Relaxed structures: CdAl4As2P2S

Biaxial strain was applied to CdAl4As2P2S in the (001) plane. Positive strain is tensile. Indices refer to the conventional cell of the ordered crystal (Pm). On the hexagonal axes of the simpler crystal in which P and As aren't told apart, (001) is of the type {0001}. The atoms and the rest of the lattice relaxed, so that the only stress is the imposed one.

CdAl4As2P2S (Pm), relaxed in HSE06 (VASP):
{"group": "Pm", "cell": {"a": 6.864, "b": 3.964, "c": 16.502, "beta": 97.98}, "sites": [["Al", "1a", 0.2084, 0, 0.6094], ["Al", "1a", 0.4125, 0, 0.2194], ["Al", "1a", 0.607, 0, 0.8047], ["Al", "1a", 0.8109, 0, 0.4125], ["Al", "1b", 0.0974, 0.5, 0.8093], ["Al", "1b", 0.2992, 0.5, 0.4165], ["Al", "1b", 0.6988, 0.5, 0.612], ["Al", "1b", 0.9006, 0.5, 0.2184], ["As", "1b", 0.053, 0.5, 0.6592], ["As", "1b", 0.2542, 0.5, 0.2668], ["As", "1b", 0.4525, 0.5, 0.8545], ["As", "1b", 0.6544, 0.5, 0.462], ["Cd", "1a", 0.0014, 0, 0.0083], ["Cd", "1b", 0.5045, 0.5, 0.0119], ["P", "1a", 0.1543, 0, 0.463], ["P", "1a", 0.5528, 0, 0.6581], ["P", "1a", 0.7571, 0, 0.2657], ["P", "1a", 0.9501, 0, 0.8542], ["S", "1a", 0.3589, 0, 0.0806], ["S", "1b", 0.8609, 0.5, 0.0799]]}

CdAl4As2P2S (Pm), -1.5% biaxial strain in the (001) plane, relaxed in HSE06 (VASP):
{"group": "Pm", "cell": {"a": 6.761, "b": 3.904, "c": 16.634, "beta": 97.79}, "sites": [["Al", "1a", 0.2079, 0, 0.6087], ["Al", "1a", 0.4122, 0, 0.2188], ["Al", "1a", 0.6065, 0, 0.8038], ["Al", "1a", 0.8105, 0, 0.4118], ["Al", "1b", 0.0972, 0.5, 0.8086], ["Al", "1b", 0.2991, 0.5, 0.4161], ["Al", "1b", 0.6987, 0.5, 0.6114], ["Al", "1b", 0.9005, 0.5, 0.218], ["As", "1b", 0.0534, 0.5, 0.66], ["As", "1b", 0.2544, 0.5, 0.2678], ["As", "1b", 0.4529, 0.5, 0.8552], ["As", "1b", 0.6548, 0.5, 0.4628], ["Cd", "1a", 0.001, 0, 0.007], ["Cd", "1b", 0.5045, 0.5, 0.0109], ["P", "1a", 0.1543, 0, 0.4637], ["P", "1a", 0.5528, 0, 0.6587], ["P", "1a", 0.7573, 0, 0.2664], ["P", "1a", 0.9501, 0, 0.8546], ["S", "1a", 0.3589, 0, 0.0814], ["S", "1b", 0.8617, 0.5, 0.0807]]}

CdAl4As2P2S (Pm), -1.5% biaxial strain in the (001) plane, relaxed in PBEsol (VASP):
{"group": "Pm", "cell": {"a": 6.755, "b": 3.904, "c": 16.596, "beta": 97.78}, "sites": [["Al", "1a", 0.2081, 0, 0.609], ["Al", "1a", 0.412, 0, 0.2179], ["Al", "1a", 0.6071, 0, 0.8046], ["Al", "1a", 0.8108, 0, 0.4113], ["Al", "1b", 0.0975, 0.5, 0.8099], ["Al", "1b", 0.2987, 0.5, 0.4159], ["Al", "1b", 0.6987, 0.5, 0.6117], ["Al", "1b", 0.8999, 0.5, 0.2169], ["As", "1b", 0.0537, 0.5, 0.6608], ["As", "1b", 0.254, 0.5, 0.2672], ["As", "1b", 0.4534, 0.5, 0.8564], ["As", "1b", 0.655, 0.5, 0.4627], ["Cd", "1a", 0.0008, 0, 0.0072], ["Cd", "1b", 0.5045, 0.5, 0.0114], ["P", "1a", 0.1543, 0, 0.4638], ["P", "1a", 0.553, 0, 0.6592], ["P", "1a", 0.7573, 0, 0.2656], ["P", "1a", 0.9505, 0, 0.8559], ["S", "1a", 0.358, 0, 0.0799], ["S", "1b", 0.8614, 0.5, 0.0791]]}

CdAl4As2P2S (Pm), -1.5% biaxial strain in the (001) plane, relaxed in r2SCAN (VASP):
{"group": "Pm", "cell": {"a": 6.758, "b": 3.904, "c": 16.635, "beta": 97.78}, "sites": [["Al", "1a", 0.2079, 0, 0.6087], ["Al", "1a", 0.4121, 0, 0.2188], ["Al", "1a", 0.6066, 0, 0.8039], ["Al", "1a", 0.8105, 0, 0.4119], ["Al", "1b", 0.0974, 0.5, 0.8087], ["Al", "1b", 0.2992, 0.5, 0.4161], ["Al", "1b", 0.6988, 0.5, 0.6115], ["Al", "1b", 0.9005, 0.5, 0.2179], ["As", "1b", 0.0535, 0.5, 0.6601], ["As", "1b", 0.2544, 0.5, 0.2679], ["As", "1b", 0.4529, 0.5, 0.8552], ["As", "1b", 0.6549, 0.5, 0.4629], ["Cd", "1a", 0.0007, 0, 0.0065], ["Cd", "1b", 0.5041, 0.5, 0.0105], ["P", "1a", 0.1544, 0, 0.4638], ["P", "1a", 0.5529, 0, 0.6588], ["P", "1a", 0.7573, 0, 0.2665], ["P", "1a", 0.9502, 0, 0.8545], ["S", "1a", 0.3587, 0, 0.0815], ["S", "1b", 0.8617, 0.5, 0.0808]]}

CdAl4As2P2S (Pm), -0.75% biaxial strain in the (001) plane, relaxed in HSE06 (VASP):
{"group": "Pm", "cell": {"a": 6.813, "b": 3.934, "c": 16.567, "beta": 97.89}, "sites": [["Al", "1a", 0.2081, 0, 0.6091], ["Al", "1a", 0.4123, 0, 0.2191], ["Al", "1a", 0.6067, 0, 0.8043], ["Al", "1a", 0.8107, 0, 0.4122], ["Al", "1b", 0.0973, 0.5, 0.8089], ["Al", "1b", 0.2991, 0.5, 0.4163], ["Al", "1b", 0.6987, 0.5, 0.6117], ["Al", "1b", 0.9006, 0.5, 0.2182], ["As", "1b", 0.0532, 0.5, 0.6596], ["As", "1b", 0.2543, 0.5, 0.2673], ["As", "1b", 0.4526, 0.5, 0.8549], ["As", "1b", 0.6546, 0.5, 0.4624], ["Cd", "1a", 0.0012, 0, 0.0077], ["Cd", "1b", 0.5045, 0.5, 0.0114], ["P", "1a", 0.1543, 0, 0.4634], ["P", "1a", 0.5528, 0, 0.6584], ["P", "1a", 0.7572, 0, 0.266], ["P", "1a", 0.9501, 0, 0.8544], ["S", "1a", 0.3589, 0, 0.081], ["S", "1b", 0.8614, 0.5, 0.0803]]}

CdAl4As2P2S (Pm), -0.75% biaxial strain in the (001) plane, relaxed in PBEsol (VASP):
{"group": "Pm", "cell": {"a": 6.807, "b": 3.933, "c": 16.523, "beta": 97.87}, "sites": [["Al", "1a", 0.2084, 0, 0.6094], ["Al", "1a", 0.4122, 0, 0.2182], ["Al", "1a", 0.6073, 0, 0.8051], ["Al", "1a", 0.811, 0, 0.4117], ["Al", "1b", 0.0975, 0.5, 0.8102], ["Al", "1b", 0.2988, 0.5, 0.4162], ["Al", "1b", 0.6987, 0.5, 0.6121], ["Al", "1b", 0.9, 0.5, 0.2172], ["As", "1b", 0.0534, 0.5, 0.6604], ["As", "1b", 0.2539, 0.5, 0.2666], ["As", "1b", 0.4531, 0.5, 0.856], ["As", "1b", 0.6547, 0.5, 0.4622], ["Cd", "1a", 0.0011, 0, 0.0079], ["Cd", "1b", 0.5046, 0.5, 0.0119], ["P", "1a", 0.1543, 0, 0.4634], ["P", "1a", 0.553, 0, 0.6589], ["P", "1a", 0.7571, 0, 0.2652], ["P", "1a", 0.9505, 0, 0.8556], ["S", "1a", 0.358, 0, 0.0795], ["S", "1b", 0.861, 0.5, 0.0787]]}

CdAl4As2P2S (Pm), -0.75% biaxial strain in the (001) plane, relaxed in r2SCAN (VASP):
{"group": "Pm", "cell": {"a": 6.81, "b": 3.934, "c": 16.57, "beta": 97.87}, "sites": [["Al", "1a", 0.2082, 0, 0.6091], ["Al", "1a", 0.4122, 0, 0.2191], ["Al", "1a", 0.6068, 0, 0.8044], ["Al", "1a", 0.8107, 0, 0.4122], ["Al", "1b", 0.0974, 0.5, 0.809], ["Al", "1b", 0.2992, 0.5, 0.4164], ["Al", "1b", 0.6989, 0.5, 0.6118], ["Al", "1b", 0.9005, 0.5, 0.2181], ["As", "1b", 0.0533, 0.5, 0.6597], ["As", "1b", 0.2542, 0.5, 0.2674], ["As", "1b", 0.4527, 0.5, 0.8548], ["As", "1b", 0.6547, 0.5, 0.4625], ["Cd", "1a", 0.001, 0, 0.0072], ["Cd", "1b", 0.5042, 0.5, 0.011], ["P", "1a", 0.1544, 0, 0.4635], ["P", "1a", 0.5529, 0, 0.6585], ["P", "1a", 0.7572, 0, 0.2661], ["P", "1a", 0.9502, 0, 0.8543], ["S", "1a", 0.3587, 0, 0.0811], ["S", "1b", 0.8613, 0.5, 0.0803]]}

CdAl4As2P2S (Pm), +0.75% biaxial strain in the (001) plane, relaxed in HSE06 (VASP):
{"group": "Pm", "cell": {"a": 6.916, "b": 3.994, "c": 16.438, "beta": 98.07}, "sites": [["Al", "1a", 0.2085, 0, 0.6098], ["Al", "1a", 0.4126, 0, 0.2196], ["Al", "1a", 0.6072, 0, 0.8051], ["Al", "1a", 0.811, 0, 0.4128], ["Al", "1b", 0.0974, 0.5, 0.8096], ["Al", "1b", 0.2993, 0.5, 0.4167], ["Al", "1b", 0.6988, 0.5, 0.6123], ["Al", "1b", 0.9007, 0.5, 0.2186], ["As", "1b", 0.0528, 0.5, 0.6589], ["As", "1b", 0.254, 0.5, 0.2663], ["As", "1b", 0.4523, 0.5, 0.8542], ["As", "1b", 0.6542, 0.5, 0.4616], ["Cd", "1a", 0.0016, 0, 0.0089], ["Cd", "1b", 0.5046, 0.5, 0.0124], ["P", "1a", 0.1543, 0, 0.4627], ["P", "1a", 0.5528, 0, 0.6579], ["P", "1a", 0.757, 0, 0.2653], ["P", "1a", 0.9501, 0, 0.854], ["S", "1a", 0.3589, 0, 0.0802], ["S", "1b", 0.8606, 0.5, 0.0795]]}

CdAl4As2P2S (Pm), +0.75% biaxial strain in the (001) plane, relaxed in PBEsol (VASP):
{"group": "Pm", "cell": {"a": 6.91, "b": 3.993, "c": 16.383, "beta": 98.07}, "sites": [["Al", "1a", 0.2089, 0, 0.6103], ["Al", "1a", 0.4125, 0, 0.2187], ["Al", "1a", 0.6079, 0, 0.8061], ["Al", "1a", 0.8113, 0, 0.4124], ["Al", "1b", 0.0977, 0.5, 0.811], ["Al", "1b", 0.2989, 0.5, 0.4166], ["Al", "1b", 0.6988, 0.5, 0.6127], ["Al", "1b", 0.9, 0.5, 0.2177], ["As", "1b", 0.0531, 0.5, 0.6596], ["As", "1b", 0.2535, 0.5, 0.2655], ["As", "1b", 0.4528, 0.5, 0.8552], ["As", "1b", 0.6542, 0.5, 0.4614], ["Cd", "1a", 0.0015, 0, 0.0092], ["Cd", "1b", 0.5045, 0.5, 0.0129], ["P", "1a", 0.1544, 0, 0.4627], ["P", "1a", 0.5531, 0, 0.6584], ["P", "1a", 0.7569, 0, 0.2645], ["P", "1a", 0.9506, 0, 0.8551], ["S", "1a", 0.358, 0, 0.0786], ["S", "1b", 0.86, 0.5, 0.0778]]}

CdAl4As2P2S (Pm), +0.75% biaxial strain in the (001) plane, relaxed in r2SCAN (VASP):
{"group": "Pm", "cell": {"a": 6.912, "b": 3.993, "c": 16.442, "beta": 98.05}, "sites": [["Al", "1a", 0.2086, 0, 0.6098], ["Al", "1a", 0.4124, 0, 0.2195], ["Al", "1a", 0.6073, 0, 0.8052], ["Al", "1a", 0.8109, 0, 0.4129], ["Al", "1b", 0.0976, 0.5, 0.8097], ["Al", "1b", 0.2992, 0.5, 0.4167], ["Al", "1b", 0.699, 0.5, 0.6124], ["Al", "1b", 0.9005, 0.5, 0.2185], ["As", "1b", 0.053, 0.5, 0.659], ["As", "1b", 0.2539, 0.5, 0.2664], ["As", "1b", 0.4524, 0.5, 0.8541], ["As", "1b", 0.6542, 0.5, 0.4617], ["Cd", "1a", 0.0016, 0, 0.0084], ["Cd", "1b", 0.5045, 0.5, 0.012], ["P", "1a", 0.1543, 0, 0.4628], ["P", "1a", 0.5529, 0, 0.6581], ["P", "1a", 0.7569, 0, 0.2654], ["P", "1a", 0.9502, 0, 0.8539], ["S", "1a", 0.3589, 0, 0.0802], ["S", "1b", 0.8607, 0.5, 0.0795]]}

CdAl4As2P2S (Pm), +1.5% biaxial strain in the (001) plane, relaxed in HSE06 (VASP):
{"group": "Pm", "cell": {"a": 6.967, "b": 4.023, "c": 16.377, "beta": 98.16}, "sites": [["Al", "1a", 0.2087, 0, 0.6102], ["Al", "1a", 0.4127, 0, 0.2198], ["Al", "1a", 0.6073, 0, 0.8055], ["Al", "1a", 0.8111, 0, 0.4131], ["Al", "1b", 0.0975, 0.5, 0.8099], ["Al", "1b", 0.2993, 0.5, 0.4169], ["Al", "1b", 0.6989, 0.5, 0.6126], ["Al", "1b", 0.9007, 0.5, 0.2188], ["As", "1b", 0.0527, 0.5, 0.6585], ["As", "1b", 0.2539, 0.5, 0.2658], ["As", "1b", 0.4521, 0.5, 0.8539], ["As", "1b", 0.654, 0.5, 0.4612], ["Cd", "1a", 0.002, 0, 0.0095], ["Cd", "1b", 0.5048, 0.5, 0.0129], ["P", "1a", 0.1542, 0, 0.4624], ["P", "1a", 0.5527, 0, 0.6577], ["P", "1a", 0.7568, 0, 0.265], ["P", "1a", 0.95, 0, 0.8538], ["S", "1a", 0.359, 0, 0.0798], ["S", "1b", 0.8604, 0.5, 0.0791]]}

CdAl4As2P2S (Pm), +1.5% biaxial strain in the (001) plane, relaxed in PBEsol (VASP):
{"group": "Pm", "cell": {"a": 6.961, "b": 4.022, "c": 16.316, "beta": 98.16}, "sites": [["Al", "1a", 0.2091, 0, 0.6107], ["Al", "1a", 0.4127, 0, 0.219], ["Al", "1a", 0.6081, 0, 0.8066], ["Al", "1a", 0.8114, 0, 0.4128], ["Al", "1b", 0.0977, 0.5, 0.8113], ["Al", "1b", 0.2989, 0.5, 0.4168], ["Al", "1b", 0.6988, 0.5, 0.613], ["Al", "1b", 0.9001, 0.5, 0.2179], ["As", "1b", 0.0528, 0.5, 0.6592], ["As", "1b", 0.2534, 0.5, 0.265], ["As", "1b", 0.4525, 0.5, 0.8548], ["As", "1b", 0.654, 0.5, 0.4609], ["Cd", "1a", 0.0019, 0, 0.0099], ["Cd", "1b", 0.5048, 0.5, 0.0134], ["P", "1a", 0.1543, 0, 0.4624], ["P", "1a", 0.5531, 0, 0.6582], ["P", "1a", 0.7567, 0, 0.2641], ["P", "1a", 0.9505, 0, 0.8549], ["S", "1a", 0.3582, 0, 0.0781], ["S", "1b", 0.8598, 0.5, 0.0774]]}

CdAl4As2P2S (Pm), +1.5% biaxial strain in the (001) plane, relaxed in r2SCAN (VASP):
{"group": "Pm", "cell": {"a": 6.964, "b": 4.023, "c": 16.381, "beta": 98.14}, "sites": [["Al", "1a", 0.2087, 0, 0.6102], ["Al", "1a", 0.4125, 0, 0.2198], ["Al", "1a", 0.6075, 0, 0.8057], ["Al", "1a", 0.811, 0, 0.4132], ["Al", "1b", 0.0977, 0.5, 0.8101], ["Al", "1b", 0.2992, 0.5, 0.4169], ["Al", "1b", 0.699, 0.5, 0.6127], ["Al", "1b", 0.9006, 0.5, 0.2187], ["As", "1b", 0.0528, 0.5, 0.6587], ["As", "1b", 0.2537, 0.5, 0.2659], ["As", "1b", 0.4523, 0.5, 0.8538], ["As", "1b", 0.654, 0.5, 0.4613], ["Cd", "1a", 0.0019, 0, 0.0091], ["Cd", "1b", 0.5046, 0.5, 0.0125], ["P", "1a", 0.1542, 0, 0.4625], ["P", "1a", 0.5528, 0, 0.6579], ["P", "1a", 0.7567, 0, 0.2651], ["P", "1a", 0.9502, 0, 0.8537], ["S", "1a", 0.359, 0, 0.0798], ["S", "1b", 0.8604, 0.5, 0.0791]]}

CdAl4As2P2S (Pm), +1.5% biaxial strain in the (001) plane, other dimensions held, relaxed in HSE06 (VASP):
{"group": "Pm", "cell": {"a": 6.967, "b": 4.023, "c": 16.507, "beta": 98.1}, "sites": [["Al", "1a", 0.2085, 0, 0.6098], ["Al", "1a", 0.4126, 0, 0.2196], ["Al", "1a", 0.6071, 0, 0.8052], ["Al", "1a", 0.8109, 0, 0.4129], ["Al", "1b", 0.0974, 0.5, 0.8096], ["Al", "1b", 0.2992, 0.5, 0.4167], ["Al", "1b", 0.6988, 0.5, 0.6123], ["Al", "1b", 0.9007, 0.5, 0.2186], ["As", "1b", 0.0528, 0.5, 0.6587], ["As", "1b", 0.254, 0.5, 0.2662], ["As", "1b", 0.4523, 0.5, 0.8541], ["As", "1b", 0.6541, 0.5, 0.4615], ["Cd", "1a", 0.0018, 0, 0.0092], ["Cd", "1b", 0.5048, 0.5, 0.0126], ["P", "1a", 0.1542, 0, 0.4626], ["P", "1a", 0.5527, 0, 0.6579], ["P", "1a", 0.7569, 0, 0.2653], ["P", "1a", 0.95, 0, 0.8539], ["S", "1a", 0.3592, 0, 0.0802], ["S", "1b", 0.8606, 0.5, 0.0795]]}

CdAl4As2P2S (Pm), +1.5% biaxial strain in the (001) plane, other dimensions held, relaxed in PBEsol (VASP):
{"group": "Pm", "cell": {"a": 6.961, "b": 4.022, "c": 16.457, "beta": 98.09}, "sites": [["Al", "1a", 0.2089, 0, 0.6103], ["Al", "1a", 0.4125, 0, 0.2187], ["Al", "1a", 0.6079, 0, 0.8062], ["Al", "1a", 0.8112, 0, 0.4125], ["Al", "1b", 0.0977, 0.5, 0.811], ["Al", "1b", 0.2989, 0.5, 0.4166], ["Al", "1b", 0.6988, 0.5, 0.6128], ["Al", "1b", 0.9001, 0.5, 0.2176], ["As", "1b", 0.053, 0.5, 0.6595], ["As", "1b", 0.2536, 0.5, 0.2654], ["As", "1b", 0.4527, 0.5, 0.8552], ["As", "1b", 0.6541, 0.5, 0.4613], ["Cd", "1a", 0.0017, 0, 0.0095], ["Cd", "1b", 0.5048, 0.5, 0.0131], ["P", "1a", 0.1543, 0, 0.4626], ["P", "1a", 0.553, 0, 0.6584], ["P", "1a", 0.7568, 0, 0.2644], ["P", "1a", 0.9505, 0, 0.8551], ["S", "1a", 0.3583, 0, 0.0785], ["S", "1b", 0.86, 0.5, 0.0778]]}

CdAl4As2P2S (Pm), +1.5% biaxial strain in the (001) plane, other dimensions held, relaxed in r2SCAN (VASP):
{"group": "Pm", "cell": {"a": 6.964, "b": 4.023, "c": 16.51, "beta": 98.08}, "sites": [["Al", "1a", 0.2086, 0, 0.6099], ["Al", "1a", 0.4124, 0, 0.2195], ["Al", "1a", 0.6073, 0, 0.8054], ["Al", "1a", 0.8108, 0, 0.4129], ["Al", "1b", 0.0977, 0.5, 0.8098], ["Al", "1b", 0.2992, 0.5, 0.4167], ["Al", "1b", 0.699, 0.5, 0.6124], ["Al", "1b", 0.9006, 0.5, 0.2185], ["As", "1b", 0.0529, 0.5, 0.6589], ["As", "1b", 0.2539, 0.5, 0.2662], ["As", "1b", 0.4524, 0.5, 0.8541], ["As", "1b", 0.6541, 0.5, 0.4616], ["Cd", "1a", 0.0017, 0, 0.0087], ["Cd", "1b", 0.5046, 0.5, 0.0122], ["P", "1a", 0.1542, 0, 0.4627], ["P", "1a", 0.5528, 0, 0.658], ["P", "1a", 0.7568, 0, 0.2653], ["P", "1a", 0.9501, 0, 0.8539], ["S", "1a", 0.3591, 0, 0.0802], ["S", "1b", 0.8606, 0.5, 0.0795]]}
